Relaxed structures: Pnma Co2Si(100) on R3m InSe(0001)

4 cells of Co2Si(100) on 7 of InSe(0001), with [010] along [10-10]; the film is strained by +0.8% and −4.8% in the plane and +2.1% along its normal. The learned potential PET-MAD placed the film on the substrate, for up to three pairs of terminations. DFT then relaxed up to 6 Å on each side of the interface, with the rest of the substrate held and the rest of the film rigid, and the same atoms of each slab alone.

The strained slab of Pnma Co2Si(100) alone (80 Co and 40 Si atoms), relaxed in r2SCAN+rVV10:
120
Lattice="0 6.9663 0 -14.077 -3.4832 0 0 0 25.6" pbc="T T F"
Co -12.272 -2.264 7.174
Co -12.273 1.219 7.173
Co -5.234 1.219 7.173
Co -5.234 4.702 7.173
Si -10.053 -2.265 7.267
Si -10.053 1.218 7.267
Si -3.015 1.218 7.267
Si -3.014 4.702 7.267
Si -13.45 -0.523 7.801
Si -6.411 -0.523 7.801
Si -13.45 2.96 7.801
Si -6.411 2.96 7.801
Co -8.756 -0.523 7.931
Co -8.756 2.96 7.931
Co -1.717 2.96 7.931
Co -1.717 6.443 7.931
Co -11.105 -0.523 8.443
Co -4.067 -0.523 8.443
Co -11.105 2.96 8.443
Co -4.067 2.96 8.443
Co -7.277 1.218 8.866
Co -0.238 1.218 8.866
Co -7.277 4.702 8.866
Co -0.239 4.702 8.866
Co -9.677 -2.265 9.531
Co -9.677 1.218 9.532
Co -2.639 1.218 9.531
Co -2.639 4.702 9.531
Si -12.01 -2.265 9.588
Si -12.01 1.218 9.588
Si -4.972 1.218 9.588
Si -4.972 4.701 9.588
Si -8.463 -0.523 10.182
Si -8.463 2.96 10.182
Si -1.424 2.96 10.182
Si -1.424 6.443 10.182
Co -13.193 -0.523 10.284
Co -6.154 -0.523 10.284
Co -13.193 2.96 10.284
Co -6.154 2.96 10.284
Co -10.769 -0.523 10.887
Co -3.731 -0.523 10.887
Co -10.769 2.96 10.887
Co -3.731 2.96 10.887
Co -7.664 1.219 11.332
Co -0.625 1.219 11.332
Co -7.664 4.702 11.332
Co -0.625 4.702 11.332
Co -12.273 -2.266 11.913
Co -12.273 1.217 11.912
Co -5.234 1.217 11.913
Co -5.234 4.7 11.913
Si -9.98 -2.264 12.092
Si -9.98 1.22 12.092
Si -2.942 1.219 12.092
Si -2.942 4.703 12.092
Si -13.493 -0.526 12.574
Si -6.455 -0.526 12.574
Si -13.493 2.957 12.574
Si -6.455 2.957 12.574
Co -8.763 -0.52 12.729
Co -8.763 2.963 12.729
Co -1.725 2.963 12.729
Co -1.725 6.446 12.729
Co -11.184 -0.525 13.346
Co -4.146 -0.525 13.346
Co -11.184 2.959 13.346
Co -4.146 2.959 13.346
Co -7.232 1.217 13.75
Co -0.194 1.217 13.75
Co -7.232 4.7 13.75
Co -0.194 4.7 13.75
Co -9.675 -2.267 14.371
Co -9.675 1.216 14.371
Co -2.637 1.216 14.371
Co -2.637 4.699 14.371
Si -11.961 -2.266 14.552
Si -11.961 1.217 14.552
Si -4.923 1.217 14.552
Si -4.923 4.7 14.552
Si -8.459 -0.525 14.979
Si -8.459 2.958 14.979
Si -1.42 2.958 14.979
Si -1.42 6.441 14.979
Co -13.177 -0.524 15.188
Co -6.139 -0.524 15.188
Co -13.177 2.959 15.188
Co -6.139 2.959 15.188
Co -10.757 -0.525 15.814
Co -3.718 -0.525 15.814
Co -10.757 2.958 15.814
Co -3.718 2.958 15.814
Co -7.636 1.218 16.137
Co -0.598 1.218 16.137
Co -7.636 4.701 16.137
Co -0.598 4.701 16.137
Co -12.326 -2.263 16.814
Co -12.326 1.22 16.814
Co -5.287 1.22 16.814
Co -5.287 4.703 16.814
Si -10.078 -2.263 17.341
Co -8.758 -0.522 17.332
Si -10.078 1.22 17.341
Si -3.039 1.22 17.341
Co -8.758 2.961 17.332
Co -1.719 2.961 17.332
Si -3.039 4.704 17.341
Co -1.719 6.444 17.332
Si -13.475 -0.521 17.583
Si -6.436 -0.521 17.583
Si -13.475 2.962 17.583
Si -6.436 2.962 17.583
Co -11.219 -0.521 18.165
Co -4.181 -0.521 18.165
Co -11.219 2.962 18.165
Co -4.181 2.963 18.165
Co -7.602 1.22 18.436
Co -0.564 1.22 18.436
Co -7.602 4.704 18.436
Co -0.564 4.704 18.436
